Relaxed structures: I4/mmm In(001) on P4/mmm TaRu(101)

4 cells of In(001) on 3 of TaRu(101), with [110] along [10-1]; the film is strained by −2.4% and −2.8% in the plane and +5.7% along its normal. The learned potential PET-MAD placed the film on the substrate, for up to three pairs of terminations. DFT then relaxed up to 6 Å on each side of the interface, with the rest of the substrate held and the rest of the film rigid, and the same atoms of each slab alone.

The interface (In20Ru18Ta18), relaxed in r2SCAN+rVV10:
56
Lattice="0 4.5458 0 -9.1255 0 0 0 0 38.4" pbc="T T F"
Ta -6.083 3.039 7.444
Ta -3.041 3.039 7.444
Ta 0.001 3.039 7.444
Ru -7.602 0.77 7.655
Ru -4.56 0.77 7.655
Ru -1.518 0.77 7.655
Ta -6.084 0.764 9.695
Ta -3.042 0.764 9.695
Ta 0 0.764 9.695
Ru -7.606 3.041 9.708
Ru -4.564 3.041 9.708
Ru -1.523 3.041 9.708
Ru -7.605 0.712 11.974
Ru -4.563 0.712 11.974
Ru -1.521 0.712 11.974
Ta -6.084 2.985 11.974
Ta -3.042 2.985 11.974
Ta 0 2.985 11.974
Ru -7.608 2.973 14.087
Ru -4.564 2.966 14.088
Ru -1.518 2.968 14.09
Ta -6.084 0.638 14.325
Ta -3.042 0.628 14.316
Ta -0.002 0.641 14.326
Ta -6.084 2.474 16.44
Ta -3.04 2.451 16.436
Ta -9.122 2.494 16.455
Ru -7.613 0.144 16.625
Ru -4.552 0.138 16.615
Ru -1.52 0.137 16.638
Ta -6.08 0.168 18.737
Ru -7.611 2.441 18.669
Ru -4.554 2.376 18.657
Ru -1.522 2.41 18.67
Ta -3.049 0.094 18.775
Ta -9.12 0.235 18.786
In -0.264 3.22 21.134
In -7.274 1.095 21.246
In -2.758 1.551 21.18
In -4.921 3.651 21.206
In -0.427 1.181 23.534
In -2.659 3.611 23.532
In -4.961 1.318 23.598
In -7.254 3.454 23.611
In -7.241 1.236 26
In -2.678 1.236 26
In -4.96 3.509 26
In -0.397 3.509 26
In -4.961 1.23 28.449
In -0.398 1.23 28.449
In -7.242 3.503 28.449
In -2.679 3.503 28.449
In -7.242 1.234 30.9
In -2.679 1.234 30.9
In -4.961 3.507 30.9
In -0.398 3.507 30.9

The strained slab of I4/mmm In(001) alone (In20), relaxed in r2SCAN+rVV10:
20
Lattice="0 4.5458 0 -9.1255 0 0 0 0 23.04" pbc="T T F"
In -7.272 1.272 6.625
In -2.711 1.265 6.635
In -4.99 3.535 6.624
In -0.428 3.545 6.635
In -4.984 1.262 9.083
In -0.418 1.268 9.085
In -7.261 3.54 9.077
In -2.705 3.535 9.081
In -7.269 1.243 11.516
In -2.706 1.243 11.516
In -4.987 3.516 11.516
In -0.425 3.516 11.516
In -4.988 1.237 13.965
In -0.425 1.237 13.965
In -7.27 3.51 13.965
In -2.707 3.51 13.965
In -7.27 1.241 16.416
In -2.707 1.241 16.416
In -4.988 3.514 16.416
In -0.426 3.514 16.416
